Relaxed structures: Ca3Cr on amorphous HfO2

The learned potential PET-MAD made the oxide and the electrode by melting and quenching. DFT then relaxed the atoms toward forces of 0.1 eV/Å.

A periodic stack of oxide and electrode (Ca26Cr8Hf42O84), relaxed in r2SCAN:
160
Lattice="10.5 0 0 0 10.5 0 0 0 25.9491" pbc="T T T"
O 8.532 2.939 0.086
O 10.205 10.123 0.115
Hf 3.836 5.971 0.2
Hf 5.104 0.415 0.308
O 7.094 9.923 0.681
Hf 6.826 7.099 0.757
O 0.939 2.38 0.886
O 10.415 7.823 1.097
O 3.345 4.447 1.524
O 0.359 4.832 1.515
O 5.534 5.926 1.585
O 4.322 9.663 1.554
O 3.02 7.031 1.713
O 1.685 10.297 1.756
O 5.905 1.362 2.089
O 8.417 6.455 2.093
O 8.851 0.736 2.175
Hf 10.384 9.614 2.214
Hf 1.809 3.493 2.336
Hf 10.423 6.448 2.614
O 6.543 8.144 2.585
Hf 2.982 8.817 2.795
Hf 7.019 10.097 2.779
O 2.93 1.917 3.154
Hf 4.094 5.673 3.186
O 0.996 8.121 3.282
O 8.847 8.791 3.5
Hf 4.816 1.772 3.714
O 0.442 2.676 3.654
O 4.994 3.78 3.83
O 2.117 5.038 3.783
Hf 7.641 7.05 3.91
O 4.104 7.609 3.981
Hf 9.097 1.951 4.095
O 5.482 10.334 4.138
O 10.433 0.204 4.366
O 7.898 3.509 4.501
O 9.389 6.019 4.452
O 2.659 10.041 4.525
O 7.83 0.444 4.643
O 6.127 5.965 4.717
Hf 1.676 1.324 4.777
Hf 9.296 9.392 5.542
Hf 6.127 3.977 5.574
O 7.436 8.301 5.646
O 5.625 1.928 5.735
O 2.788 2.791 5.7
Hf 2.612 4.796 5.785
Hf 9.419 4.504 5.938
Hf 4.627 6.966 5.884
O 9.82 2.469 5.986
Hf 6.312 10.313 6.068
O 4.558 9.07 6.291
O 0.733 5.046 6.421
O 2.68 6.981 6.472
O 0.378 8.657 6.502
Hf 2.399 9.145 6.465
O 1.753 0.607 6.702
O 4.583 4.871 6.746
O 7.545 4.665 6.918
O 8.378 10.337 7.089
Ca 3.636 1.742 7.645
Ca 7.516 7.015 7.747
Ca 10.389 1.196 7.807
Ca 0.793 6.754 7.982
Cr 4.812 9.09 8.331
Ca 4.328 5.409 9.025
Ca 7.96 3.838 9.076
Cr 3.473 9.187 9.301
Ca 7.604 10.376 9.348
Ca 1.432 3.405 10.782
Ca 5.657 7.75 11.216
Ca 0.971 10.058 11.265
Ca 4.739 1.395 11.462
Ca 9.151 6.475 11.536
Cr 6.273 4.519 11.665
Cr 4.776 4.656 12.255
Ca 2.282 6.666 12.307
Ca 8.684 2.332 12.633
Cr 1.933 1.814 13.684
Ca 7.766 9.503 13.945
Ca 4.033 9.301 14.432
Ca 6.926 5.799 14.719
Ca 0.046 4.36 15.036
Cr 2.003 1.541 15.273
Ca 0.619 9.024 15.283
Ca 3.585 4.377 15.387
Cr 9.542 1.439 15.98
Ca 5.809 1.574 16.265
Cr 0.198 1.501 17.134
Ca 8.36 8.866 17.731
Ca 5.085 7.496 17.919
Ca 2.733 0.187 18.24
Ca 1.521 6.239 18.19
O 4.909 1.211 18.456
Ca 8.521 3.495 18.664
Hf 4.476 3.094 19.177
O 8.199 0.113 19.251
O 10.417 5.021 19.333
O 7.759 7.473 19.455
O 5.587 9.19 19.474
O 2.732 4.763 19.625
O 6.583 2.595 19.722
Hf 1.115 3.453 19.846
Hf 10.045 0.338 19.944
Hf 6.323 0.484 19.857
O 5.199 6.577 19.921
O 2.824 2.111 19.98
O 1.622 10.271 20.329
O 9.889 2.321 20.436
Hf 9.25 6.472 20.375
O 8.021 4.837 20.546
O 9.868 8.685 20.785
O 4.934 4.131 20.864
Hf 6.327 7.904 20.903
Hf 3.793 5.841 21.123
Hf 1.354 8.461 21.314
O 5.06 0.877 21.488
Hf 6.755 3.707 21.53
Hf 3.069 0.716 21.57
O 7.073 9.845 21.748
O 0.936 3.608 21.922
O 2.163 6.723 22.003
O 9.998 0.382 22.068
O 7.948 7.336 22.143
O 10.141 6.07 22.174
O 3.017 9.34 22.295
O 7.847 2.19 22.411
O 4.872 7.379 22.392
Hf 9.916 2.334 22.619
O 3.312 4.644 22.82
Hf 8.959 9.16 22.752
Hf 6.402 0.786 23.226
O 2.606 1.634 23.178
O 7.073 4.843 23.195
Hf 1.32 5.258 23.172
O 0.44 8.605 23.166
O 5.505 2.733 23.311
Hf 8.697 6.072 23.701
O 9.539 4.048 23.783
Hf 3.894 8.358 23.924
O 8.16 0.054 24.056
Hf 3.604 3.135 24.124
O 5.086 10.051 24.304
O 8.934 7.961 24.502
O 0.033 1.761 24.565
O 2.581 6.868 24.716
O 1.836 3.989 24.805
O 0.105 5.996 24.808
Hf 6.78 3.77 24.898
O 2.217 9.402 25.045
Hf 0.567 8.019 25.116
O 6.561 1.639 25.246
O 4.91 4.321 25.31
O 5.164 7.426 25.408
O 7.611 5.609 25.519
Hf 1.55 0.711 25.73
O 3.499 1.569 25.727
Hf 10.418 3.762 25.665
Hf 8.499 0.861 25.924

A periodic stack of oxide and electrode (Ca26Cr8Hf42O84), relaxed in r2SCAN:
160
Lattice="10.5 0 0 0 10.5 0 0 0 26.2289" pbc="T T T"
O 0.699 0.668 0.009
O 9.165 7.777 0.13
O 6.466 8.711 0.072
Hf 7.334 0.046 0.191
Hf 5.204 3.046 0.314
O 4.409 1.08 0.489
O 7.018 1.986 0.633
Hf 2.468 7.12 0.617
O 0.912 5.516 0.684
O 3.759 8.736 0.72
O 9.011 10.183 1.233
O 9.565 2.94 1.532
O 6.742 6.774 1.706
Hf 0.052 1.069 1.852
O 6.179 4.139 1.887
O 1.338 8.122 1.928
Hf 5.348 8.288 1.888
O 2.261 0.363 1.982
O 3.914 6.454 2.002
Hf 9.795 8.346 2.029
O 3.918 3.086 2.073
O 6.284 10.095 2.077
Hf 10.341 4.679 2.279
O 9.259 6.339 2.309
Hf 7.609 2.807 2.528
Hf 4.241 1.034 2.644
Hf 4.513 4.821 2.99
O 0.097 10.01 3.146
O 8.661 1.229 3.419
O 6.13 1.683 3.379
O 4.023 9.556 3.411
O 0.704 2.133 3.518
O 1.308 4.797 3.561
Hf 7.588 6.471 3.624
O 8.464 8.473 3.558
Hf 1.953 9.156 3.646
O 8.574 4.324 3.694
O 6.077 8.063 3.922
Hf 7.215 10.291 3.957
O 0.518 7.507 4.121
O 5.993 5.341 4.303
O 3.402 1.618 4.444
Hf 1.993 3.05 4.8
O 3.01 7.707 4.81
O 3.498 4.787 4.886
Hf 10.197 0.99 4.959
Hf 1.699 6.157 5.196
O 8.636 6.565 5.425
O 0.916 9.805 5.41
Hf 4.736 8.582 5.46
O 8.662 10.114 5.518
O 5.955 10.384 5.522
Hf 9.774 8.328 5.553
O 9.089 2.384 6.049
Hf 9.002 4.384 5.997
O 5.623 2.745 6.091
O 0.598 4.56 6.061
Hf 5.288 4.671 6.272
Hf 4.244 1.35 6.431
O 3.638 9.886 6.534
O 5.274 7.103 6.715
O 0.781 7.314 6.652
O 2.777 2.705 6.751
O 7.226 4.844 6.884
Ca 7.645 0.978 7.209
Ca 1.728 9.291 7.517
Ca 7.412 7.072 7.592
Ca 0.678 2.573 7.753
Cr 3.505 3.658 8.505
Ca 0.501 5.957 8.462
Cr 8.178 4.438 8.841
Ca 4.284 6.696 8.887
Cr 2.813 3.953 9.964
Cr 8.184 5.458 10.123
Ca 9.309 9.218 10.178
Ca 5.913 2.655 10.318
Ca 2.718 0.509 10.763
Ca 9.987 3.038 11.27
Ca 1.694 6.875 11.939
Ca 5.587 5.966 12.245
Ca 6.254 9.703 12.63
Ca 3.211 3.212 13.37
Ca 10.278 10.389 13.944
Ca 8.765 6.679 14.187
Ca 7.014 2.813 14.277
Cr 5.77 7.41 15.153
Ca 0.029 3.436 15.257
Ca 3.463 10.201 15.279
Cr 5.981 5.821 15.491
Ca 2.76 6.441 15.721
Ca 7.211 10.163 16.588
Cr 7.79 4.412 16.916
Cr 8.1 2.822 17.403
Ca 4.958 3.182 17.974
Ca 0.144 0.856 18.197
Ca 6.297 7.184 18.337
Ca 1.063 4.411 18.747
O 6.521 9.667 19.122
O 8.923 2.494 19.317
Ca 2.386 8.327 19.536
Hf 7.542 0.997 19.616
O 3.962 2.267 19.844
O 1.024 2.387 19.812
Hf 7.618 4.448 19.755
O 4.597 7.511 20.022
O 0.997 10.207 20.073
O 5.463 4.484 20.232
O 7.335 6.392 20.286
O 2.19 5.743 20.4
O 10.056 4.633 20.459
O 3.572 10.021 20.507
Hf 2.5 1.243 20.725
Hf 5.363 9.336 20.688
Hf 4.078 5.814 21.038
O 9.642 7.535 21.028
Hf 9.93 2.677 21.147
O 9.041 0.72 21.308
O 6.315 0.657 21.413
Hf 5.357 2.677 21.374
O 7.764 3.318 21.497
Hf 10.341 9.379 21.495
Hf 0.424 6.028 21.695
O 1.533 7.981 21.753
Hf 7.834 7.087 22.105
O 3.693 1.75 22.3
O 6.11 8.393 22.319
O 1.062 1.944 22.356
O 4.065 4.22 22.459
O 9.034 5.49 22.664
O 8.629 9.095 22.697
O 3.888 6.835 22.829
O 6.415 5.529 22.918
O 1.356 4.777 23.017
Hf 7.668 0.877 23.061
O 9.136 2.389 23.439
O 6.433 2.482 23.405
O 0.538 9.822 23.409
Hf 2.615 2.992 23.531
Hf 7.748 4.112 23.605
Hf 2.279 7.954 23.686
O 0.255 7.059 23.843
Hf 4.7 5.334 24.177
Hf 0.263 1.291 24.343
O 7.747 7.536 24.299
Hf 5.63 8.632 24.305
O 3.735 9.256 24.278
O 2.394 1.202 24.549
Hf 9.574 8.633 24.543
O 6.469 10.461 24.458
O 8.929 0.178 24.834
O 0.831 3.22 24.887
Hf 0.433 5.171 24.925
O 2.615 6.255 24.983
O 3.878 3.638 25.067
O 6.38 4.505 25.326
O 8.904 5.08 25.278
O 5.393 6.841 25.299
O 1.551 8.616 25.575
Hf 7.404 6.456 25.994
Hf 2.701 10.431 26.097

A periodic stack of oxide and electrode (Ca26Cr8Hf42O84), relaxed in r2SCAN:
160
Lattice="10.5 0 0 0 10.5 0 0 0 25.6093" pbc="T T T"
Hf 1.193 3.885 0.013
O 6.809 0.946 0.082
O 8.221 2.94 0.91
O 2.893 3.174 0.93
O 9.976 5.947 0.912
Hf 6.462 9.572 0.858
Hf 0.815 7.568 1.111
O 7.434 5.504 1.246
O 2.288 5.995 1.245
O 10.271 9.3 1.256
Hf 0.05 0.924 1.384
O 5.313 2.876 1.367
O 4.819 6.353 1.497
O 7.855 8.019 1.464
O 4.33 0.339 1.554
O 0.121 3.13 1.559
O 2.598 8.893 1.627
Hf 6.924 1.842 2.095
Hf 9.006 4.447 2.169
O 7.68 10.473 2.312
O 1.768 1.091 2.453
O 5.546 8.664 2.476
Hf 3.652 2.171 2.623
Hf 6.569 6.785 2.654
Hf 3.447 5.822 3.016
O 0.349 7.64 3.092
Hf 9.165 9.032 3.05
Hf 3.862 9.435 3.16
O 10.039 0.351 3.373
O 8.208 2.733 3.433
O 5.561 1.619 3.611
O 4.111 3.978 3.599
O 10.141 4.972 3.746
O 7.606 5.329 3.725
O 3.076 7.685 3.869
O 7.777 7.892 4.031
O 3.394 0.684 4.219
O 5.223 6.336 4.26
Hf 1.192 0.891 4.46
O 1.949 2.837 4.475
O 2.17 5.456 4.622
Hf 8.972 6.418 4.973
Hf 1.251 7.511 5.012
O 4.941 9.385 5.177
O 1.371 9.585 5.321
Hf 8.267 2.275 5.368
Hf 0.457 4.103 5.387
Hf 5.242 0.91 5.457
O 10.296 2.049 5.531
Hf 6.451 5.068 5.549
Hf 3.416 3.849 5.61
O 7.267 0.539 5.657
O 6.387 3.025 5.902
Hf 4.465 7.528 5.932
O 8.854 4.198 5.992
O 0.153 6.098 6.142
O 7.717 6.588 6.515
O 4.01 2.156 6.574
O 4.548 5.195 6.639
Ca 7.547 8.954 6.594
O 2.551 7.568 6.683
O 1.879 4.002 6.929
Cr 5.974 6.394 7.626
Ca 1.313 9.278 7.652
Ca 8.9 5.4 8.136
Ca 5.678 3.168 8.174
Ca 2.695 5.856 8.226
Ca 2.329 2.256 8.397
Ca 4.933 8.833 9.474
Cr 6.059 5.89 9.963
Ca 9.648 0.889 10.088
Cr 3.911 4.34 10.828
Ca 8.175 8.005 10.874
Ca 1.384 8.318 11.232
Cr 3.492 5.878 11.299
Cr 6.094 5.84 11.639
Ca 6.995 2.949 11.683
Ca 0.681 4.274 11.659
Ca 3.261 1.202 11.942
Ca 4.703 8.111 13.49
Cr 1.832 6.369 13.733
Ca 4.417 4.365 14.044
Ca 8.473 5.954 14.173
Ca 7.589 0.07 14.289
Ca 0.592 9.153 14.803
Cr 1.47 5.374 14.952
Ca 0.366 2.338 15.484
Ca 4.079 0.579 15.843
Ca 7.077 3.169 17.034
Ca 2.882 7.521 17.061
Ca 3.247 3.659 17.482
Ca 10.023 6.604 17.498
Ca 6.279 8.053 17.473
Cr 1.618 10.407 17.542
Ca 9.215 10.459 18.094
O 1.484 6.884 18.887
O 4.353 7.684 18.906
O 4.722 4.382 19.07
O 1.816 3.511 19.238
O 6.992 6.563 19.281
O 2.472 10.269 19.348
O 9.87 5.25 19.412
Hf 1.333 1.522 19.526
O 7.399 3.159 19.45
O 6.44 9.36 19.506
O 9.444 8.611 19.643
Hf 1.058 8.752 19.569
O 9.834 1.368 19.9
Hf 1.305 5.23 20.037
Hf 4.375 9.567 20.048
Hf 8.043 5.018 20.052
Hf 4.851 6.138 20.091
O 4.233 1.178 20.406
Hf 5.39 2.849 20.352
Hf 7.674 8.177 20.537
Hf 8.444 2.048 21.144
O 3.148 5.578 21.079
O 2.749 8.641 21.054
O 6.107 4.745 21.226
O 5.727 7.457 21.434
O 6.577 1.767 21.565
O 8.348 6.363 21.69
O 1.747 1.4 21.779
O 0.705 7.052 21.85
O 8.614 3.908 21.859
O 0.867 4.394 21.863
O 4.859 9.898 22.133
O 4.127 3.14 22.153
O 7.634 9.138 22.302
Hf 3.713 1.103 22.458
Hf 2.727 4.513 22.818
Hf 1.968 8.325 22.842
O 9.089 1.197 22.864
Hf 10.101 5.711 22.851
O 0.308 9.688 22.969
Hf 6.961 4.913 23.06
Hf 5.682 8.389 23.218
O 3.794 7.355 23.366
O 2.622 10.204 23.545
Hf 0.752 1.199 23.569
Hf 8.992 9.502 23.743
O 2.255 2.873 24.01
O 6.404 6.502 24.131
O 6.462 3.325 24.176
O 8.633 5.09 24.203
O 1.253 5.4 24.186
O 9.622 7.566 24.207
O 4.315 1.204 24.493
O 10.264 2.828 24.532
O 3.962 4.929 24.504
Hf 8.206 2.163 24.706
O 7.284 8.786 24.765
O 2.036 8.072 25.032
O 9.357 0.476 25.188
Hf 4.549 3.029 25.17
O 4.774 8.742 25.272
Hf 3.717 6.794 25.4
Hf 8.137 6.754 25.393
O 1.432 0.747 25.522
Hf 3.124 10.085 25.589

A periodic stack of oxide and electrode (Ca26Cr8Hf42O84), relaxed in r2SCAN:
160
Lattice="10.5 0 0 0 10.5 0 0 0 25.3558" pbc="T T T"
Hf 5.749 4.825 0.098
O 9.957 0.569 0.177
O 9.376 8.561 0.158
O 5.298 0.895 0.271
Hf 3.688 7.524 0.351
Hf 3.728 2.243 0.65
O 1.697 1.958 0.703
Hf 7.627 7.454 0.66
O 9.043 3.106 0.77
O 9.398 6.249 0.963
O 7.528 10.445 1.042
O 3.297 9.432 1.12
O 1.86 6.848 1.22
O 5.621 8.097 1.2
Hf 7.381 2.008 1.637
O 4.276 5.858 1.583
O 5.534 3.215 1.655
O 6.968 5.681 1.744
Hf 5.377 10.077 1.822
O 0.98 9.895 1.937
Hf 9.438 9.825 1.998
Hf 9.275 4.66 2.12
O 3.769 1.104 2.461
O 0.663 4.183 2.497
O 8.123 8.29 2.541
Hf 2.388 5.472 2.59
O 3.13 3.579 2.797
O 8.932 1.022 2.871
O 6.181 1.115 3.042
O 7.898 3.432 2.981
Hf 5.61 5.824 3.231
Hf 2.505 10.176 3.219
O 4.398 9.336 3.471
Hf 4.7 2.536 3.794
O 3.732 6.354 4.017
O 8.997 5.563 4.123
O 9.875 9.362 4.066
O 1.891 1.263 4.358
Hf 1.371 3.228 4.399
O 5.907 4.22 4.433
O 1.392 5.497 4.405
O 6.255 7.323 4.421
Hf 8.211 8.125 4.541
O 9.894 2.763 4.753
Hf 9.218 0.753 4.896
Hf 7.936 3.705 4.975
O 2.386 9.089 5.049
Hf 4.393 8.173 5.135
O 3.305 3.632 5.309
O 7.671 9.786 5.42
O 7.621 1.849 5.538
O 4.837 1.604 5.576
Hf 10.224 5.644 5.86
Hf 2.825 5.497 6.056
O 9.384 7.566 6.123
Hf 0.71 8.801 6.327
O 1.012 4.101 6.365
O 10.358 0.158 6.45
Ca 2.986 0.549 6.517
O 4.902 9.488 6.474
Hf 6.319 0.518 6.61
O 8.575 4.697 6.603
O 1.328 6.8 6.587
O 4.214 6.816 6.607
Ca 4.771 3.245 7.369
Ca 8.63 7.681 8.369
Ca 4.538 8.271 8.442
Ca 1.262 3.717 8.548
Cr 1.342 7.056 8.568
Ca 9.648 0.585 8.654
Ca 8.154 4.029 8.693
Cr 6.336 1.202 8.912
Cr 1.32 9.023 9.01
Ca 3.36 0.832 10.279
Cr 0.256 6.09 10.314
Ca 3.506 5.427 10.664
Cr 10.455 7.93 10.739
Cr 2.032 8.062 10.75
Ca 7.095 9.884 11.271
Ca 6.305 2.9 11.545
Ca 7.928 6.353 11.777
Ca 10.352 3.31 11.976
Ca 0.469 10.267 12.465
Ca 1.158 6.686 13.585
Cr 8.169 1.551 13.762
Ca 4.194 9.607 13.876
Ca 3.316 2.774 13.987
Ca 5.048 6.077 14.442
Cr 6.709 1.548 14.454
Ca 8.143 8.912 14.759
Ca 8.645 4.679 15.098
Ca 0.062 1.512 15.89
Ca 2.496 4.551 17.343
Ca 2.552 8.288 17.267
Ca 4.799 0.981 17.411
Ca 6.12 4.309 17.709
O 9.465 1.16 17.781
Ca 6.169 7.867 17.843
O 0.817 8.806 18.634
O 6.181 2.234 18.734
O 8.117 4.111 18.863
Hf 0.361 0.24 19.024
O 4.189 4.215 18.951
O 4.102 8.062 19.049
Hf 8.199 2.144 19.112
O 2.107 6.035 19.223
O 6.098 6.084 19.309
O 6.531 9.338 19.519
O 4.295 0.717 19.682
Hf 0.479 7.177 19.833
O 8.886 7.507 19.822
O 10.233 2.324 19.905
Hf 4.135 6.051 19.978
O 9.219 10.322 20.019
Hf 4.737 2.727 20.317
Hf 1.028 3.801 20.256
Hf 7.919 5.633 20.296
O 10.042 5.332 20.387
Hf 4.699 9.447 20.418
O 2.658 2.722 20.766
O 1.155 0.484 20.913
Hf 7.917 8.981 20.917
O 7.976 1.73 21.108
O 1.213 8.054 21.348
O 4.266 4.745 21.586
O 7.164 7.135 21.644
O 4.187 7.439 21.646
Hf 9.901 1.178 21.765
O 1.517 5.128 21.903
O 8.08 4.563 21.987
O 6.038 9.452 22.058
O 3.421 10.033 22.087
Hf 2.443 1.43 22.34
O 4.842 1.827 22.335
O 9.015 9.892 22.504
Hf 7.008 2.828 22.552
Hf 10.075 4.764 22.646
Hf 2.571 8.247 22.709
O 9.413 2.715 23.216
Hf 3.052 4.803 23.217
O 9.899 6.674 23.211
Hf 5.941 7.434 23.197
O 0.767 0.891 23.483
O 1.985 3.091 23.476
Hf 5.137 0.182 23.578
O 7.068 0.967 23.667
O 2.315 6.588 24.013
O 4.338 8.672 24.07
O 4.665 6.119 24.198
O 1.369 8.759 24.341
O 3.238 0.841 24.36
O 6.595 3.473 24.402
O 7.02 8.735 24.371
Hf 8.425 10.171 24.385
O 7.046 6.228 24.538
O 0.307 4.708 24.629
Hf 0.171 2.671 24.86
Hf 0.301 6.9 24.912
O 3.889 3.913 24.988
Hf 1.546 10.466 25.329

A periodic stack of oxide and electrode (Ca26Cr8Hf42O84), relaxed in r2SCAN:
160
Lattice="10.5 0 0 0 10.5 0 0 0 26.0148" pbc="T T T"
O 3.719 3.413 0.026
Hf 4.408 9.89 0.037
Hf 0.95 0.926 0.228
Hf 6.969 6.673 0.213
Hf 1.89 4.503 0.262
Hf 5.805 3.679 0.37
Hf 10.284 8.122 0.681
O 9.579 1.634 0.763
O 7.689 4.852 0.827
Hf 7.699 0.742 1.021
O 1.137 9.592 1.098
O 5.686 1.719 1.269
O 10.367 4.133 1.391
O 8.958 9.47 1.533
O 1.288 7.158 1.627
O 3.93 9.136 1.835
O 1.255 1.772 2.074
O 2.22 4.902 2.125
O 6.617 9.783 2.11
O 6.713 6.99 2.155
O 5.623 4.241 2.296
O 9.425 7.019 2.335
O 7.873 2.096 2.57
Hf 9.845 2.65 2.729
Hf 2.173 8.635 2.826
Hf 7.343 5.133 3.038
Hf 0.595 5.635 3.046
O 4.006 0.946 3.101
Hf 8.018 8.378 3.084
Hf 5.582 2.411 3.232
O 9.182 4.476 3.532
Hf 5.191 9.854 3.496
Hf 2.303 1.727 3.784
O 1.42 10.248 3.793
O 1.018 3.404 3.948
O 1.46 7.21 4.165
O 3.753 8.644 4.325
O 3.916 3.009 4.404
O 6.23 0.966 4.491
O 6.769 3.657 4.523
O 7.742 6.519 4.502
O 6.381 8.662 4.642
O 8.969 9.371 4.599
O 9.537 1.784 4.766
Hf 10.492 10.492 5.325
O 0.287 5.368 5.369
O 4.978 5.684 5.457
O 1.567 1.513 5.713
Hf 4.764 7.583 5.723
Hf 7.503 2.077 5.785
Hf 0.514 3.339 5.927
Hf 8.803 5.56 5.905
Hf 4.386 3.938 6.063
Hf 1.179 7.144 6.319
O 9.558 7.435 6.285
O 1.133 9.155 6.32
O 8.954 3.593 6.501
Hf 7.934 8.778 6.462
O 2.431 3.992 6.621
O 7.399 0.301 6.768
O 5.891 2.811 6.914
O 3.147 7.328 6.884
O 5.961 8.238 7.201
Ca 1.905 1.089 7.992
Cr 0.122 9.307 7.99
Cr 8.929 0.135 8.133
Cr 9.383 6.998 8.272
Ca 5.727 10.18 8.383
Ca 9.206 3.844 8.845
Ca 2.195 4.635 8.811
Ca 6.415 6.745 8.848
Cr 2.962 7.624 8.897
Ca 5.759 3.078 9.1
Cr 8.696 8.843 9.334
Cr 0.704 7.441 9.48
Cr 2.662 9.087 9.786
Cr 0.263 9.584 10.049
Ca 8.119 0.65 11.348
Ca 3.374 1.467 11.407
Ca 9.116 6.975 11.642
Ca 5.317 8.631 11.877
Ca 2.482 6.425 11.993
Ca 0.128 3.425 12.293
Ca 6.393 4.302 12.785
Ca 0.981 9.671 13.119
Ca 5.338 0.837 14.716
Ca 7.609 8.258 14.999
Ca 2.784 3.53 15.093
Ca 8.989 1.94 15.291
Ca 0.049 6.061 15.43
Ca 3.702 7.756 15.744
Ca 6.431 4.704 16.531
Ca 0.353 9.651 16.78
Ca 3.696 1.339 18.188
Ca 7.15 10.121 18.192
O 6.38 4.631 18.759
Hf 0.961 7.211 18.817
O 1.248 5.256 18.931
Ca 3.783 4.968 19.148
O 0.229 9.202 19.244
Ca 10.225 1.573 19.385
Hf 6.882 6.607 19.515
O 6.95 1.42 19.631
O 2 1.205 19.685
O 9.21 3.646 19.784
O 2.544 7.881 19.81
O 7.604 8.476 19.84
O 5.03 6.833 19.922
Hf 7.287 3.4 20.047
O 4.393 2.503 20.084
O 9.902 6.714 20.156
O 4.398 10.01 20.388
Hf 1.915 9.773 20.538
Hf 0.256 4.742 20.578
Hf 9.376 8.674 20.879
O 2.45 4.433 20.975
Hf 5.601 0.953 21.119
O 7.245 5.304 21.131
O 9.576 0.262 21.256
Hf 2.727 2.361 21.322
Hf 4.142 8.127 21.281
O 0.541 2.737 21.431
O 0.679 8.704 21.877
O 6.808 2.813 21.983
O 1.884 0.519 22.264
O 6.869 0.078 22.512
O 4.273 1.55 22.483
O 0.464 5.59 22.459
Hf 10.442 1.254 22.721
O 8.643 8.052 22.697
O 4.614 5.472 22.807
O 2.904 7.298 22.767
Hf 2.483 5.259 22.902
O 5.273 8.487 22.878
Hf 6.561 4.844 22.991
O 2.583 3.258 23.28
Hf 1.784 9.097 23.532
O 9.09 2.233 23.802
Hf 7.092 8.874 23.79
Hf 7.092 1.635 23.915
Hf 9.721 6.498 23.89
O 6.622 6.698 23.931
O 8.381 4.83 24.025
O 5.7 3.299 24.221
Hf 4.484 6.995 24.343
O 0.472 0.092 24.365
Hf 3.847 2.169 24.438
O 0.53 7.881 24.639
O 5.341 0.74 24.793
O 2.78 5.73 24.861
O 3.331 8.697 24.898
O 7.755 10.435 25.011
O 0.086 5.316 25.263
O 0.919 2.843 25.383
O 8.62 7.525 25.423
O 5.824 8.414 25.538
O 2.915 0.762 25.587
Hf 9.398 3.599 25.559
O 7.495 2.541 25.764
O 5.298 5.66 25.784
